Relaxed crystal structures

Sr2GeS4 (P21/m), relaxed in r2SCAN+rVV10:
{"group": "P2_1/m", "cell": {"a": 6.69, "b": 6.666, "c": 8.205, "beta": 108.2}, "sites": [["Sr", "2e", 0.2214, 0.25, 0.0534], ["Sr", "2e", 0.267, 0.25, 0.5676], ["Ge", "2e", 0.7745, 0.25, 0.2003], ["S", "2e", 0.5814, 0.25, 0.375], ["S", "2e", 0.5991, 0.25, 0.9236], ["S", "4f", 0.0048, 0.0048, 0.7396]]}

Sr2HfS4 (I4/mmm), relaxed in r2SCAN+rVV10:
{"group": "I4/mmm", "cell": {"a": 4.874, "c": 15.061}, "sites": [["Sr", "4e", 0, 0, 0.3589], ["Hf", "2a", 0, 0, 0], ["S", "4c", 0, 0.5, 0], ["S", "4e", 0, 0, 0.1684]]}

Al2GeS4 (P-3m1), relaxed in r2SCAN+rVV10:
{"group": "P-3m1", "cell": {"a": 3.705, "c": 12.485}, "sites": [["Ge", "1b", 0, 0, 0.5], ["Al", "2d", "1/3", "2/3", 0.2042], ["S", "2d", "1/3", "2/3", 0.8706], ["S", "2d", "1/3", "2/3", 0.3776]]}

Lu2GeS4 (C2/m), relaxed in r2SCAN+rVV10:
{"group": "C2/m", "cell": {"a": 12.809, "b": 3.837, "c": 6.687, "beta": 101.62}, "sites": [["Ge", "2a", 0, 0, 0], ["Lu", "4i", 0.2428, 0, 0.7413], ["S", "4i", 0.1368, 0, 0.3594], ["S", "4i", 0.3728, 0, 0.1137]]}

W2KrS4 (P-6m2), relaxed in r2SCAN+rVV10:
{"group": "P-6m2", "cell": {"a": 6.343, "c": 9.742}, "sites": [["W", "1e", "2/3", "1/3", 0], ["W", "3j", 0.1666, 0.8334, 0], ["S", "2g", 0, 0, 0.1607], ["S", "6n", 0.5, 0.5, 0.1602], ["Kr", "1d", "1/3", "2/3", 0.5], ["Kr", "1f", "2/3", "1/3", 0.5]]}

HgW2S4 (P-6m2), relaxed in r2SCAN+rVV10:
{"group": "P-6m2", "cell": {"a": 6.328, "c": 9.165}, "sites": [["W", "1e", "2/3", "1/3", 0], ["W", "3j", 0.1666, 0.8334, 0], ["S", "2g", 0, 0, 0.1715], ["S", "6n", 0.5001, 0.4999, 0.1706], ["Hg", "1d", "1/3", "2/3", 0.5], ["Hg", "1f", "2/3", "1/3", 0.5]]}

Ga2GeS4 (P2), relaxed in r2SCAN+rVV10:
{"group": "P2", "cell": {"a": 5.602, "b": 4.631, "c": 5.997, "beta": 101.94}, "sites": [["Ga", "1a", 0, 0, 0], ["Ga", "1c", 0.5, 0.5032, 0], ["Ge", "1b", 0, 0.5952, 0.5], ["S", "2e", 0.7837, 0.2249, 0.244], ["S", "2e", 0.3049, 0.7543, 0.2328]]}

In2SiS4 (P2), relaxed in r2SCAN+rVV10:
{"group": "P2", "cell": {"a": 5.108, "b": 5.267, "c": 7.013, "beta": 107.22}, "sites": [["In", "1a", 0, 0, 0], ["Si", "1c", 0.5, 0.4905, 0], ["In", "1b", 0, 0.6874, 0.5], ["S", "2e", 0.795, 0.2642, 0.2118], ["S", "2e", 0.3614, 0.7122, 0.2058]]}

In2SiS4 (I222), relaxed in r2SCAN+rVV10:
{"group": "I222", "cell": {"a": 7.617, "b": 7.711, "c": 6.177}, "sites": [["In", "2a", 0, 0, 0], ["Si", "2c", 0, 0, 0.5], ["In", "2b", 0.5, 0, 0], ["S", "8k", 0.1604, 0.1551, 0.2896]]}

W2XeS4 (P-6m2), relaxed in r2SCAN+rVV10:
{"group": "P-6m2", "cell": {"a": 6.367, "c": 10.059}, "sites": [["W", "1e", "2/3", "1/3", 0], ["W", "3j", 0.1666, 0.8334, 0], ["S", "2g", 0, 0, 0.1553], ["S", "6n", 0.5, 0.5, 0.1547], ["Xe", "1d", "1/3", "2/3", 0.5], ["Xe", "1f", "2/3", "1/3", 0.5]]}
